Relaxed structures from a DFT study of the gas-phase reaction RuCp2 + SiCl(OSiH3)3 → RuCpCl + Si(OSiH3)3(cyclo[CHCHCHCHCH]); second reactant: a molecular model of a chloride, surface modeled: silica

They can include metastable forms and fragments. Learned potentials proposed many of the starting structures.

The products' complex (10 C, 1 Cl, 19 H, 3 O, 1 Ru and 4 Si atoms, singlet), relaxed in ωB97X-D3(BJ):
38
pbc="F F F"
Ru -1.88 -1.498 -1.488
C -3.08 -3.218 -1.978
H -3.02 -4.168 -1.449
C -2.326 -2.853 -3.154
H -1.585 -3.466 -3.666
C -2.747 -1.551 -3.544
H -2.307 -0.962 -4.349
C -3.717 -1.082 -2.62
H -4.21 -0.111 -2.649
C -3.936 -2.128 -1.647
H -4.648 -2.097 -0.824
C 2.31 0.834 0.24
H 2.048 0.525 -0.784
C 2.913 2.191 0.401
H 2.506 3.099 -0.048
C 3.989 2.1 1.224
H 4.608 2.933 1.566
C 4.193 0.701 1.591
H 4.988 0.336 2.244
C 3.241 -0.06 0.99
H 3.123 -1.142 1.065
Si -1.157 -1.495 0.591
H -2.164 -0.395 -0.209
H -0.635 -2.406 -0.733
H -1.741 -2.297 1.687
O 0.074 -0.689 1.229
Si 0.708 0.839 1.199
Cl -0.147 -0.033 -2.187
O -0.417 1.825 0.595
Si -0.83 2.81 -0.655
H 0.297 2.997 -1.596
H -1.161 4.132 -0.056
H -2.039 2.294 -1.335
O 0.955 1.257 2.743
Si 1.775 0.795 4.084
H 0.871 0.975 5.25
H 2.17 -0.634 4.001
H 2.979 1.639 4.274
